Relaxed structures: I4/mmm Na2HgO2(001) on P3121 GeO2(01-11)

3 cells of Na2HgO2(001) on 1 of GeO2(01-11), with [1-10] along [2-1-10]; the film is strained by +4.0% and −0.3% in the plane and −0.2% along its normal. The learned potential PET-MAD placed the film on the substrate, for up to three pairs of terminations. DFT then relaxed up to 6 Å on each side of the interface, with the rest of the substrate held and the rest of the film rigid, and the same atoms of each slab alone.

The interface (18 Ge, 9 Hg, 18 Na and 54 O atoms), relaxed in r2SCAN+rVV10:
99
Lattice="4.9275 0 0 2.4637 7.081 0 0 0 56" pbc="T T F"
O 1.922 3.822 7.082
Ge 1.347 3.501 8.598
O 4.547 3.68 8.953
O 1.713 1.775 9.141
O 2.029 4.395 10.015
Ge 3.739 4.542 10.195
Ge 1.084 0.762 10.317
O 4.21 6.26 10.326
O 4.343 1.021 10.732
O 4.205 3.881 11.778
Ge 3.634 0.478 12.218
O 1.928 1.11 12.185
O 6.314 5.869 12.358
Ge 5.172 4.695 12.957
O 4.369 1.251 13.593
Ge 1.1 1.782 13.701
O 1.296 3.524 13.709
O 4.19 5.61 14.072
O 1.726 1.236 15.235
O 3.76 3.322 15.598
Ge 3.564 5.064 15.606
O 6.833 5.595 15.714
Ge 2.727 2.137 16.356
O 4.369 5.761 16.999
O 3.76 0.952 17.115
Ge 6.027 6.292 17.106
O 1.726 3.039 17.478
O 6.654 5.745 18.64
O 1.296 0.75 19.003
Ge 1.1 2.492 19.012
O 4.369 3.023 19.119
Ge 2.727 6.647 19.762
O 1.905 3.189 20.404
Ge 3.564 3.72 20.511
O 3.76 5.462 20.52
O 4.19 0.467 20.883
O 4.19 3.173 22.045
O 6.223 5.26 22.408
Ge 6.027 7.001 22.417
O 1.905 0.451 22.524
Ge 5.185 4.083 23.168
O 1.397 2.918 23.786
Ge 1.178 1.212 23.918
O 4.383 0.595 24
O 4.194 4.901 24.332
O 1.888 0.701 25.423
Ge 3.578 0.955 25.806
O 4.18 2.572 25.909
Ge 3.71 4.283 25.921
O 2.001 4.504 26.073
O 6.594 7.079 27.094
O 4.508 5.154 27.172
Ge 6.243 5.339 27.519
O 1.828 4.925 29.035
Na 5.549 3.982 30.812
Na 2.897 6.141 30.77
Na 2.991 1.553 30.974
O 5.457 1.538 31.328
O 5.406 6.311 31.444
O 3.056 3.854 31.486
Hg 5.445 1.548 33.297
Hg 3.015 3.896 33.435
Hg 5.414 6.292 33.399
O 5.434 1.561 35.286
O 2.97 3.927 35.408
O 5.433 6.275 35.377
Na 2.972 1.557 35.706
Na 5.442 3.916 35.719
Na 2.967 6.287 35.715
Na 5.436 1.56 37.654
Na 2.972 3.921 37.654
Na 5.436 6.281 37.654
O 2.972 1.56 38.019
O 5.436 3.92 38.019
O 2.972 6.281 38.019
Hg 2.969 1.558 40.014
Hg 5.433 3.918 40.014
Hg 2.969 6.278 40.014
O 2.972 1.56 42.008
O 5.436 3.92 42.008
O 2.972 6.281 42.008
Na 5.436 1.56 42.374
Na 2.973 3.921 42.374
Na 5.436 6.281 42.374
Na 2.972 1.56 44.296
Na 5.436 3.921 44.296
Na 2.972 6.281 44.296
O 5.432 1.559 44.65
O 2.969 3.92 44.65
O 5.432 6.28 44.65
Hg 5.436 1.559 46.631
Hg 2.972 3.919 46.631
Hg 5.436 6.279 46.631
O 5.447 1.561 48.621
O 2.983 3.922 48.621
O 5.447 6.282 48.621
Na 2.979 1.562 48.925
Na 5.443 3.923 48.925
Na 2.979 6.283 48.925

The strained slab of I4/mmm Na2HgO2(001) alone (9 Hg, 18 Na and 18 O atoms), relaxed in r2SCAN+rVV10:
45
Lattice="4.9275 0 0 2.4637 7.081 0 0 0 32" pbc="T T F"
Na 2.985 1.569 7.082
Na 5.45 3.929 7.081
Na 2.984 6.291 7.082
O 5.452 1.569 7.393
O 2.988 3.93 7.392
O 5.452 6.29 7.393
Hg 5.444 1.567 9.374
Hg 2.98 3.927 9.373
Hg 5.444 6.288 9.374
O 5.436 1.564 11.35
O 2.972 3.925 11.349
O 5.436 6.285 11.349
Na 2.973 1.565 11.718
Na 5.437 3.925 11.718
Na 2.973 6.285 11.718
Na 5.437 1.565 13.642
Na 2.973 3.926 13.642
Na 5.437 6.286 13.642
O 2.973 1.565 14.007
O 5.437 3.926 14.007
O 2.973 6.286 14.007
Hg 2.97 1.563 16.002
Hg 5.434 3.923 16.002
Hg 2.97 6.284 16.002
O 2.973 1.565 17.996
O 5.437 3.926 17.996
O 2.973 6.286 17.996
Na 5.437 1.565 18.361
Na 2.974 3.926 18.361
Na 5.437 6.286 18.361
Na 2.973 1.565 20.283
Na 5.437 3.926 20.283
Na 2.973 6.286 20.283
O 5.433 1.565 20.637
O 2.97 3.925 20.637
O 5.433 6.285 20.637
Hg 5.437 1.564 22.618
Hg 2.973 3.924 22.618
Hg 5.437 6.285 22.618
O 5.448 1.567 24.608
O 2.984 3.927 24.608
O 5.448 6.287 24.608
Na 2.98 1.568 24.912
Na 5.444 3.928 24.912
Na 2.98 6.288 24.912
